Relaxed structures from a DFT study of a regular Zn-O bond near the interface of amorphous Al2O3 on amorphous InGa3Zn2O8

They can include metastable forms and reference structures, such as a clean host or a free molecule. Learned potentials proposed many of the starting structures, and made any amorphous part.

A reaction's end (Al52Ga30H2In10O159Zn20), relaxed in r2SCAN:
273
Lattice="11 0 0 0 11 0 0 0 25.3497" pbc="T T T"
Ga 8.361 3.891 0.234
O 7.867 9.374 0.217
O 0.276 9.899 0.272
In 2.508 3.893 0.435
Zn 7.569 0.329 0.718
Zn 3.6 0.673 0.677
O 5.623 7.181 0.744
Ga 9.583 9.081 0.919
Ga 5.537 5.218 0.962
Ga 3.42 7.33 0.995
O 3.68 5.461 1.145
O 5.787 3.177 1.21
O 8.952 5.448 1.155
In 10.98 6.182 1.245
O 1.505 7.721 1.187
O 8.966 2.803 1.618
O 2.991 2.282 1.673
Zn 10.913 2.856 1.693
O 3.287 10.078 1.69
O 0.35 0.976 1.761
Zn 1.432 9.713 1.892
O 8.982 10.546 2.131
O 6.278 0.349 2.181
O 0.787 4.447 2.31
O 9.861 7.787 2.31
Ga 6.029 2.088 2.63
O 6.006 5.486 2.796
Zn 8.302 6.378 2.769
O 3.918 7.798 2.762
O 7.266 7.979 3.093
Ga 10.277 0.373 3.166
Zn 8.697 3.634 3.298
Ga 5.62 7.276 3.287
Ga 3.839 9.841 3.413
Ga 2.824 2.01 3.456
In 7.293 9.997 3.462
O 0.375 9.829 3.589
O 0.937 6.705 3.846
O 4.642 2.538 3.876
Zn 4.782 4.578 3.933
Ga 10.706 8.071 3.939
O 7.258 2.437 3.973
O 2.858 0.329 4.09
Ga 1.253 4.8 4.065
O 9.987 1.865 4.276
O 8.718 5.214 4.306
Zn 2.784 7.119 4.31
O 5.414 9.738 4.341
O 1.742 2.936 4.572
O 3.094 5.198 4.676
O 8.667 10.676 4.92
O 2.946 8.9 4.996
O 5.163 7.193 5.124
Zn 1.612 10.343 5.117
Ga 8.294 1.503 5.237
Ga 5.497 2.434 5.576
O 5.893 4.256 5.645
O 10.014 8.001 5.603
O 0.505 4.697 5.808
Zn 10.703 2.904 5.854
Ga 4.634 8.838 5.916
O 6.646 1.123 6.156
In 7.799 4.98 6.207
Zn 4.79 5.89 6.429
O 8.76 2.849 6.518
In 2.448 3.874 6.51
Zn 10.73 6.337 6.549
O 4.043 2.442 6.734
In 9.088 9.558 6.695
O 0.549 10.29 6.667
O 4.485 10.45 6.896
O 7.042 9.154 7.135
O 0.97 2.479 7.424
O 1.356 7.029 7.397
Ga 6.241 10.782 7.449
O 9.165 5.787 7.468
Zn 1.454 0.595 7.745
O 6.316 6.019 7.663
O 4.183 8.008 7.706
Ga 0.85 8.715 7.714
O 3.643 5.089 7.759
O 8.854 0.194 8.138
O 10.111 8.715 8.372
Ga 4.412 1.929 8.454
In 8.054 2.21 8.505
Ga 3.787 9.768 8.545
O 6.106 1.196 8.719
Zn 2.846 6.691 8.697
In 6.158 7.839 8.727
O 3.109 0.732 8.846
O 1.991 9.5 8.882
Ga 5.446 4.834 8.95
O 7.135 4.011 9.079
Ga 0.411 2.768 9.195
Zn 8.818 5.083 9.195
O 5.428 9.756 9.415
O 9.713 3.305 9.49
O 0.278 0.912 9.693
O 4.493 3.302 9.668
O 1.62 4.003 9.842
Ga 9.596 0.011 9.866
Ga 9.511 7.961 9.897
O 4.878 6.318 9.981
O 7.72 7.65 10.103
Zn 1.916 0.022 10.339
O 9.916 6.251 10.44
Zn 6.246 0.253 10.533
O 8.287 1.21 10.499
O 2.005 6.945 10.58
Ga 3.08 3.376 10.838
O 10.017 9.498 10.947
H 7.296 9.013 11.149
In 0.675 5.424 11.191
O 3.008 9.801 11.309
O 2.455 1.758 11.493
O 7.338 9.932 11.502
In 9.186 2.668 11.679
Zn 7.971 6.332 11.698
Ga 4.545 6.344 11.798
Ga 2.22 8.275 11.869
O 5.316 1.035 12.102
O 0.014 3.57 12.082
O 3.592 4.679 12.054
O 8.198 4.474 12.158
Zn 3.661 0.184 12.506
O 6.185 6.848 12.457
H 7.03 10.01 12.48
O 10.298 1.067 12.795
Ga 1.076 1.548 12.766
Ga 9.923 9.139 12.814
O 3.549 7.465 12.942
O 8.619 7.806 13.005
O 0.686 8.356 13.019
O 0.654 5.679 13.303
Ga 6.195 1.891 13.424
O 1.969 0.057 13.489
O 8.043 2.111 13.637
O 6.002 3.691 13.724
Ga 6.872 8.082 13.682
Zn 4.103 4.112 13.783
Al 7.839 4.112 13.846
Al 0.183 4.086 13.868
O 6.617 9.916 13.868
O 1.397 2.792 14.027
Al 0.728 7.091 14.294
O 9.724 10.03 14.421
Ga 9.467 0.949 14.566
O 9.549 4.043 14.603
O 7.513 5.628 14.818
Al 3.773 7.501 14.784
O 4.221 5.698 15.019
O 5.553 1.343 15.133
O 5.774 7.584 15.139
O 3.412 9.296 15.09
Al 2.044 10.473 15.123
O 2.133 6.829 15.269
O 10.375 7.294 15.378
Al 6.514 10.831 15.353
O 3.334 3.425 15.525
Al 5.885 5.769 15.664
Al 8.82 6.487 15.749
Al 1.532 2.512 15.805
O 0.867 4.308 15.841
O 8.111 0.359 15.927
O 10.582 1.914 15.867
Al 2.566 5.146 15.858
Al 9.974 9.014 15.943
O 2.347 0.949 16.037
O 0.714 9.668 16.027
O 8.275 8.21 16.067
Al 4.839 2.687 16.175
Al 9.862 3.564 16.382
O 5.863 4.117 16.511
O 5.779 9.794 16.544
Al 4.11 9.349 16.741
Al 6.616 8.198 16.777
O 8.167 2.872 16.961
O 9.055 5.182 16.95
O 4.134 7.645 17.054
O 6.744 6.361 17.213
Al 7.386 4.419 17.391
Al 8.061 1.211 17.486
O 2.663 5.306 17.606
O 2.964 10.197 17.648
O 4.401 1.938 17.668
O 1.646 2.579 17.758
Al 1.211 9.631 17.758
Al 2.775 1.025 17.911
O 10.271 9.129 18.094
O 10.427 3.477 18.19
Al 2.947 6.977 18.16
O 1.488 7.965 18.227
O 6.633 0.619 18.337
Al 1.298 4.34 18.355
O 9.465 0.829 18.488
Al 0.028 1.812 18.53
O 6.956 8.538 18.489
O 0.997 0.223 18.572
O 0.227 5.736 18.593
Al 9.571 5.063 18.959
Al 7.351 6.833 18.959
Al 10.852 7.444 18.954
O 7.617 4.777 19.109
O 9.098 6.871 19.089
Al 5.228 1.558 19.22
Al 9.554 10.257 19.345
Al 6.475 10.066 19.397
O 3.485 0.941 19.674
O 4.819 9.355 19.652
O 3.547 6.798 19.789
O 6.055 2.911 20.137
O 1.985 4.246 20.078
O 6.052 6.438 20.103
O 0.576 1.906 20.243
O 8.062 10.099 20.235
Al 1.094 0.157 20.471
Al 6.237 4.698 20.541
O 5.802 0.463 20.628
Al 5.001 7.834 20.642
O 2.204 9.743 20.59
O 9.889 4.7 20.679
O 0.287 7.501 20.676
Al 3.88 10.476 20.68
Al 3.035 5.496 20.837
O 10.547 10.326 20.766
Al 1.401 3.031 21.255
O 4.463 4.601 21.401
Al 6.662 1.814 21.492
Al 0.137 5.833 21.542
Al 1.826 8.155 21.537
O 6.351 8.59 21.607
O 1.892 6.25 21.941
O 3.689 8.198 21.89
Al 7.707 9.577 21.897
O 8.343 2.346 21.971
O 7.279 4.88 22.04
Al 8.965 4.213 22.148
O 1.106 0.412 22.268
O 2.781 2.448 22.259
O 0.504 3.978 22.405
O 4.01 10.928 22.49
Al 10.724 10.184 22.588
Al 4.219 3.394 22.676
O 9.196 9.059 22.718
O 9.865 6.035 22.767
O 7.195 0.105 22.852
O 5.712 2.461 22.851
Al 2.576 0.823 23.049
O 0.914 8.836 23.035
O 5.083 6.384 23.444
Al 8.535 1.367 23.466
Al 6.658 5.763 23.456
Al 9.325 7.474 23.549
Al 4.293 7.905 23.492
Al 5.468 10.798 23.535
O 10.036 0.482 23.872
O 9.322 3.763 23.946
O 7.658 7.111 24.048
Al 0.088 3.969 24.079
O 5.462 9.137 24.152
O 4.104 3.485 24.435
O 2.957 8.01 24.635
O 2.153 0.558 24.701
Al 5.761 2.595 24.776
O 6.694 4.573 24.834
Al 1.129 8.389 24.78
O 5.176 0.864 24.905
O 7.588 1.917 24.87
O 0.971 5.171 24.998
O 10.344 7.701 24.984
O 0.556 2.598 25.093
Al 6.655 8.191 25.079
Al 0.444 0.753 25.235

A reaction's end (Al52Ga30H2In10O159Zn20), relaxed in r2SCAN:
273
Lattice="11 0 0 0 11 0 0 0 25.3497" pbc="T T T"
Ga 8.372 3.88 0.237
O 7.88 9.377 0.214
O 0.295 9.906 0.272
In 2.516 3.893 0.452
Zn 7.6 0.339 0.706
Zn 3.629 0.656 0.68
O 5.622 7.186 0.733
Ga 9.601 9.079 0.908
Ga 5.545 5.221 0.965
Ga 3.441 7.335 0.999
O 8.977 5.432 1.147
O 5.814 3.179 1.218
O 3.691 5.463 1.153
In 0.001 6.178 1.235
O 1.522 7.724 1.184
O 8.976 2.784 1.621
O 3.023 2.269 1.667
Zn 10.918 2.854 1.698
O 3.315 10.055 1.685
O 0.375 0.977 1.773
Zn 1.454 9.711 1.889
O 9.002 10.544 2.115
O 6.288 0.335 2.151
O 0.826 4.434 2.287
O 9.868 7.774 2.288
Ga 6.036 2.066 2.624
O 6.012 5.478 2.799
Zn 8.314 6.35 2.761
O 3.931 7.783 2.78
O 7.279 7.955 3.08
Ga 10.292 0.358 3.165
Zn 8.703 3.581 3.315
Ga 5.633 7.261 3.312
Ga 2.837 1.978 3.443
Ga 3.855 9.807 3.415
In 7.302 9.976 3.42
O 0.385 9.806 3.574
O 0.958 6.684 3.821
O 4.654 2.502 3.874
Zn 4.792 4.542 3.922
Ga 10.721 8.045 3.91
O 7.257 2.385 3.984
Ga 1.278 4.778 4.049
O 2.868 0.297 4.079
O 9.985 1.841 4.279
O 8.718 5.177 4.294
Zn 2.789 7.105 4.337
O 5.438 9.716 4.331
O 1.761 2.915 4.549
O 3.113 5.181 4.675
O 8.662 10.643 4.89
O 2.976 8.882 5.02
O 5.195 7.176 5.147
Zn 1.624 10.313 5.106
Ga 8.296 1.459 5.255
O 9.974 7.926 5.543
Ga 5.51 2.387 5.575
O 5.895 4.217 5.633
Zn 10.701 2.879 5.85
O 0.509 4.663 5.776
Ga 4.683 8.825 5.928
O 6.665 1.097 6.207
In 7.799 4.935 6.19
Zn 4.791 5.847 6.418
O 8.76 2.817 6.523
In 2.453 3.835 6.499
Zn 10.708 6.29 6.51
In 9.06 9.484 6.627
O 0.482 10.248 6.598
O 4.054 2.416 6.727
O 4.531 10.414 6.914
O 7.026 9.076 7.112
O 1.354 7.002 7.304
O 0.979 2.446 7.39
O 9.177 5.696 7.462
Ga 6.281 10.727 7.522
Ga 0.821 8.677 7.639
Zn 1.432 0.519 7.711
O 6.318 5.955 7.659
O 3.63 5.074 7.75
O 4.199 7.975 7.75
O 8.768 0.139 8.068
O 10.071 8.616 8.288
Ga 4.414 1.885 8.446
In 7.988 2.143 8.484
Zn 2.8 6.676 8.639
Ga 3.793 9.741 8.55
In 6.184 7.777 8.722
O 3.12 0.679 8.809
O 6.09 1.158 8.765
O 1.97 9.486 8.77
Ga 5.431 4.789 8.943
O 7.127 3.957 9.114
Ga 0.4 2.69 9.163
Zn 8.847 4.954 9.18
O 5.505 9.73 9.393
O 0.272 0.815 9.504
O 9.665 3.119 9.513
O 4.463 3.282 9.635
Ga 9.607 10.92 9.738
O 1.597 3.921 9.843
Ga 9.52 7.83 9.83
O 4.96 6.263 10.024
O 7.729 7.508 10.137
Zn 1.914 0.058 10.309
O 9.957 6.133 10.332
O 1.985 6.861 10.522
O 8.21 0.931 10.561
Zn 6.243 0.166 10.681
Ga 3.094 3.318 10.85
O 9.948 9.417 10.79
In 0.648 5.316 11.156
O 2.954 9.742 11.171
H 5.256 8.924 11.343
O 2.436 1.711 11.422
Zn 7.579 6.046 11.496
In 9.175 2.455 11.678
Ga 4.521 6.29 11.826
Ga 2.155 8.237 11.76
H 8.179 8.457 11.84
O 5.581 9.5 12.043
O 5.305 1.175 12.096
O 10.931 3.453 12.09
O 8.207 4.367 12.12
O 3.615 4.61 12.085
O 10.551 0.59 12.332
O 6.152 6.803 12.538
Zn 3.92 10.844 12.49
Ga 10.137 9.721 12.695
Ga 1.195 1.348 12.751
O 8.387 8.6 12.781
O 3.493 7.479 12.869
O 0.632 8.415 12.919
O 0.602 5.624 13.238
Ga 6.546 8.656 13.436
O 2.187 10.961 13.498
Ga 6.336 1.548 13.556
O 8.25 1.897 13.646
O 6.177 3.471 13.76
Al 0.145 4.01 13.839
Zn 4.357 4.045 13.754
Al 7.864 4.117 13.837
O 1.222 2.596 14.045
O 6.635 10.48 14.092
Al 0.693 7.096 14.158
O 9.813 10.2 14.499
O 9.525 3.977 14.612
Al 3.753 7.519 14.704
O 7.555 5.663 14.776
Ga 9.352 0.963 14.903
O 4.281 5.754 14.911
O 5.829 7.78 15.04
O 2.109 6.822 15.148
O 3.461 9.274 15.12
O 10.337 7.329 15.228
Al 2.128 10.472 15.165
O 5.583 1.499 15.365
O 3.326 3.473 15.456
Al 5.929 5.933 15.572
Al 6.472 0.029 15.718
O 0.856 4.299 15.743
Al 1.534 2.519 15.809
Al 2.558 5.164 15.77
Al 8.792 6.57 15.751
Al 10.044 9.042 15.878
O 10.556 1.926 16.032
O 0.774 9.65 16.041
O 2.361 0.972 16.059
O 8.368 8.32 16.099
O 8.131 0.381 16.222
Al 4.82 2.842 16.258
Al 9.877 3.631 16.405
O 5.841 4.286 16.512
O 5.746 9.817 16.693
Al 6.713 8.306 16.759
Al 4.106 9.281 16.79
O 9.092 5.252 16.929
O 8.155 2.956 17.011
O 4.14 7.575 17.036
O 6.836 6.484 17.13
Al 7.388 4.53 17.351
O 2.634 5.307 17.534
O 2.978 10.211 17.645
Al 8.066 1.353 17.69
O 4.357 2.086 17.748
O 1.648 2.623 17.75
Al 1.225 9.65 17.79
Al 2.779 1.055 17.923
Al 2.948 6.948 18.149
O 10.445 3.542 18.205
O 1.52 7.977 18.233
O 10.336 9.181 18.172
O 6.586 0.694 18.374
Al 1.313 4.37 18.373
Al 0.049 1.86 18.526
O 7.002 8.595 18.506
O 1.019 0.267 18.57
O 9.476 0.922 18.63
O 0.256 5.779 18.618
Al 9.59 5.115 18.964
Al 7.381 6.893 18.958
Al 10.879 7.491 18.979
O 7.618 4.861 19.077
O 9.127 6.917 19.098
Al 5.195 1.62 19.267
Al 6.472 10.103 19.424
Al 9.574 10.3 19.387
O 3.476 0.954 19.694
O 4.82 9.38 19.651
O 3.562 6.798 19.777
O 2.016 4.271 20.081
O 6.069 6.483 20.09
O 0.611 1.946 20.241
O 6.088 2.952 20.153
O 8.067 10.163 20.254
Al 1.111 0.197 20.48
Al 6.256 4.742 20.537
Al 5.011 7.861 20.636
O 2.204 9.764 20.593
O 5.792 0.502 20.657
O 9.895 4.731 20.681
O 0.298 7.529 20.703
Al 3.881 10.489 20.695
O 10.567 10.366 20.8
Al 3.055 5.522 20.851
Al 1.432 3.057 21.263
O 4.486 4.63 21.405
Al 6.679 1.844 21.508
Al 1.834 8.181 21.547
Al 0.152 5.853 21.552
O 6.362 8.637 21.593
O 3.701 8.216 21.884
Al 7.725 9.61 21.908
O 8.362 2.37 21.972
O 7.298 4.91 22.037
O 1.907 6.272 21.951
Al 8.983 4.238 22.153
O 1.13 0.452 22.279
O 2.809 2.48 22.272
O 0.517 3.998 22.402
O 4.016 10.938 22.5
Al 10.748 10.213 22.607
Al 4.242 3.433 22.692
O 9.211 9.078 22.724
O 9.874 6.043 22.775
O 7.214 0.132 22.865
O 5.732 2.496 22.863
O 0.937 8.866 23.045
Al 2.599 0.853 23.064
O 5.101 6.4 23.427
Al 8.562 1.4 23.47
Al 6.673 5.775 23.462
Al 9.336 7.489 23.549
Al 4.306 7.918 23.489
Al 5.484 10.81 23.532
O 10.054 0.5 23.883
O 9.34 3.759 23.945
Al 0.105 3.973 24.08
O 7.67 7.124 24.05
O 5.477 9.148 24.148
O 4.121 3.507 24.451
O 2.974 8.014 24.634
O 2.174 0.568 24.712
Al 5.774 2.608 24.782
O 6.707 4.584 24.838
Al 1.15 8.397 24.782
O 5.19 0.878 24.898
O 7.605 1.937 24.872
O 0.992 5.178 24.988
O 10.364 7.709 24.976
O 0.572 2.604 25.098
Al 6.664 8.201 25.081
Al 0.467 0.76 25.246

A reaction's end (Al52Ga30H2In10O159Zn20), relaxed in r2SCAN:
273
Lattice="11 0 0 0 11 0 0 0 25.3497" pbc="T T T"
Ga 8.368 3.887 0.238
O 7.868 9.372 0.224
O 0.277 9.902 0.277
In 2.512 3.891 0.436
Zn 7.572 0.33 0.714
Zn 3.606 0.677 0.675
O 5.647 7.181 0.776
Ga 9.584 9.079 0.923
Ga 5.543 5.216 0.959
Ga 3.409 7.324 0.993
O 3.685 5.461 1.148
O 5.787 3.172 1.214
O 8.955 5.442 1.169
In 10.979 6.181 1.25
O 1.501 7.723 1.194
O 8.967 2.798 1.626
O 2.989 2.282 1.679
Zn 10.914 2.858 1.696
O 3.272 10.085 1.686
O 0.352 0.976 1.772
Zn 1.418 9.72 1.903
O 8.981 10.546 2.134
O 6.274 0.341 2.172
O 0.788 4.446 2.319
O 9.859 7.786 2.319
Ga 6.019 2.076 2.629
O 6.004 5.469 2.798
Zn 8.304 6.368 2.781
O 3.914 7.798 2.752
O 7.272 7.967 3.12
Ga 10.27 0.375 3.172
Zn 8.686 3.622 3.307
Ga 5.619 7.265 3.261
Ga 3.822 9.844 3.403
Ga 2.805 2 3.459
In 7.287 9.988 3.451
O 0.358 9.824 3.604
O 4.629 2.514 3.879
Zn 4.771 4.554 3.916
O 0.924 6.697 3.858
O 7.247 2.42 3.974
Ga 10.694 8.063 3.955
O 2.83 0.319 4.095
Ga 1.243 4.793 4.076
O 9.973 1.86 4.291
O 8.714 5.199 4.323
Zn 2.78 7.107 4.28
O 5.401 9.741 4.321
O 1.732 2.929 4.584
O 3.09 5.189 4.677
O 8.653 10.671 4.917
O 2.928 8.888 4.976
O 5.155 7.185 5.107
Zn 1.598 10.322 5.132
Ga 8.273 1.494 5.246
Ga 5.473 2.415 5.583
O 5.876 4.235 5.634
O 10.002 7.984 5.625
O 0.492 4.69 5.82
Zn 10.674 2.904 5.865
Ga 4.62 8.832 5.877
O 6.632 1.119 6.183
In 7.784 4.955 6.216
Zn 4.753 5.856 6.384
O 8.733 2.847 6.526
In 2.423 3.851 6.524
Zn 10.697 6.313 6.574
O 4.025 2.433 6.749
In 9.082 9.56 6.685
O 0.53 10.262 6.687
O 4.459 10.444 6.855
O 7.034 9.154 7.094
O 0.925 2.473 7.445
O 1.301 7.014 7.449
O 9.143 5.745 7.515
Ga 6.201 10.764 7.473
O 6.285 5.98 7.63
O 4.149 8 7.674
Zn 1.412 0.592 7.752
O 3.62 5.086 7.751
Ga 0.81 8.701 7.762
O 8.848 0.216 8.111
O 10.068 8.761 8.436
Ga 4.397 1.918 8.472
In 7.997 2.183 8.498
Ga 3.753 9.762 8.493
In 6.135 7.817 8.608
O 6.086 1.188 8.746
Zn 2.821 6.673 8.712
O 3.09 0.71 8.819
Ga 5.398 4.827 8.942
O 1.978 9.475 8.913
O 7.084 3.986 9.081
Ga 0.366 2.74 9.224
Zn 8.763 5.03 9.241
O 5.436 9.777 9.309
O 9.64 3.207 9.542
O 0.272 0.871 9.697
O 4.441 3.304 9.666
O 1.57 3.994 9.844
Ga 9.602 10.963 9.814
Ga 9.434 7.953 9.935
O 4.837 6.323 9.967
O 7.631 7.686 10.069
Zn 1.961 0.018 10.35
O 9.812 6.237 10.487
Zn 6.327 0.207 10.613
O 8.219 1.024 10.57
O 1.934 6.939 10.568
Ga 3.04 3.376 10.848
H 7.003 8.598 10.927
O 9.858 9.498 10.985
In 0.613 5.414 11.189
H 5.535 9.113 11.289
O 3.075 9.775 11.304
O 2.436 1.74 11.476
O 6.457 9.26 11.564
In 9.167 2.567 11.718
Ga 4.574 6.287 11.808
Ga 2.23 8.259 11.849
Zn 7.995 6.283 11.861
O 5.313 1.019 12.092
O 10.996 3.538 12.076
O 3.581 4.659 12.065
O 8.206 4.396 12.171
Zn 3.673 0.175 12.535
O 6.191 6.746 12.521
O 10.311 1.022 12.806
Ga 1.076 1.534 12.772
O 3.584 7.479 12.902
Ga 9.921 9.158 12.856
O 8.56 7.89 12.974
O 0.686 8.359 12.991
O 0.615 5.675 13.285
O 1.981 0.045 13.486
Ga 6.226 1.754 13.477
Ga 6.769 8.372 13.462
O 8.069 2.054 13.675
O 6.028 3.591 13.715
Zn 4.172 4.089 13.78
Al 7.839 4.047 13.868
Al 0.184 4.072 13.865
O 1.407 2.783 14.021
O 6.667 10.136 13.964
Al 0.737 7.091 14.271
O 9.76 10.041 14.462
Ga 9.474 0.938 14.616
O 9.56 3.997 14.602
O 7.551 5.591 14.811
Al 3.814 7.517 14.758
O 4.259 5.716 14.977
O 5.814 7.661 15.067
O 3.434 9.31 15.076
Al 2.064 10.48 15.133
O 5.574 1.381 15.224
O 2.16 6.831 15.217
O 10.388 7.307 15.347
O 3.346 3.448 15.521
Al 6.547 10.896 15.489
Al 5.925 5.832 15.6
Al 8.82 6.519 15.733
Al 1.548 2.524 15.805
O 0.879 4.321 15.818
Al 2.59 5.159 15.833
O 10.611 1.918 15.896
O 8.17 0.376 16.022
O 2.369 0.963 16.035
Al 10.004 9.02 15.971
O 0.746 9.669 16.041
O 8.33 8.236 16.109
Al 4.855 2.741 16.201
Al 9.886 3.584 16.384
O 5.873 4.173 16.496
O 5.782 9.814 16.612
Al 6.657 8.233 16.742
Al 4.12 9.347 16.733
O 9.089 5.213 16.939
O 8.185 2.912 16.97
O 4.134 7.639 17.02
O 6.774 6.403 17.17
Al 7.402 4.471 17.357
Al 8.095 1.268 17.542
O 2.668 5.319 17.585
O 2.989 10.21 17.649
O 4.406 1.992 17.693
O 1.665 2.596 17.757
Al 1.238 9.646 17.772
Al 2.796 1.043 17.911
Al 2.963 6.983 18.15
O 10.298 9.153 18.11
O 10.451 3.501 18.192
O 1.508 7.977 18.232
O 6.646 0.661 18.347
Al 1.315 4.356 18.355
O 9.487 0.866 18.543
Al 0.055 1.832 18.533
O 6.972 8.557 18.479
O 1.022 0.241 18.576
O 0.249 5.755 18.609
Al 7.368 6.859 18.939
Al 9.585 5.085 18.951
Al 10.868 7.464 18.96
O 7.625 4.812 19.085
O 9.116 6.892 19.09
Al 5.237 1.589 19.231
Al 6.488 10.087 19.373
Al 9.565 10.273 19.358
O 3.5 0.955 19.679
O 4.843 9.37 19.668
O 3.566 6.808 19.779
O 6.073 2.938 20.144
O 2.007 4.257 20.076
O 6.072 6.463 20.094
O 0.6 1.921 20.247
O 8.065 10.104 20.237
Al 1.108 0.171 20.477
Al 6.258 4.724 20.53
O 5.815 0.487 20.635
Al 5.018 7.848 20.646
O 2.221 9.757 20.597
O 9.894 4.715 20.676
O 0.296 7.524 20.683
Al 3.898 10.495 20.683
Al 3.05 5.513 20.833
O 10.561 10.339 20.776
Al 1.419 3.048 21.257
O 4.479 4.627 21.409
Al 6.671 1.838 21.494
Al 0.143 5.85 21.534
Al 1.837 8.166 21.54
O 6.354 8.586 21.646
O 1.898 6.258 21.935
O 3.698 8.19 21.895
Al 7.711 9.581 21.899
O 8.354 2.354 21.98
O 7.292 4.894 22.039
Al 8.98 4.227 22.151
O 1.118 0.422 22.275
O 2.796 2.462 22.264
O 0.508 3.983 22.406
O 4.02 10.933 22.496
Al 10.735 10.192 22.593
Al 4.232 3.414 22.679
O 9.204 9.067 22.721
O 9.876 6.045 22.766
O 7.204 0.104 22.866
O 5.724 2.479 22.857
O 0.923 8.845 23.042
Al 2.588 0.835 23.053
Al 8.539 1.363 23.467
Al 6.669 5.765 23.461
O 5.093 6.386 23.485
Al 9.331 7.482 23.55
Al 4.3 7.907 23.497
Al 5.477 10.794 23.54
O 10.044 0.487 23.877
O 9.33 3.782 23.953
Al 0.095 3.975 24.081
O 7.669 7.11 24.058
O 5.459 9.138 24.174
O 4.111 3.492 24.44
O 2.958 8.008 24.638
O 2.158 0.569 24.705
Al 5.769 2.599 24.776
O 6.702 4.57 24.838
Al 1.131 8.393 24.785
O 5.182 0.869 24.905
O 7.598 1.922 24.873
O 0.979 5.174 25.005
O 10.347 7.704 24.99
O 0.556 2.603 25.1
Al 6.66 8.187 25.086
Al 0.448 0.757 25.238
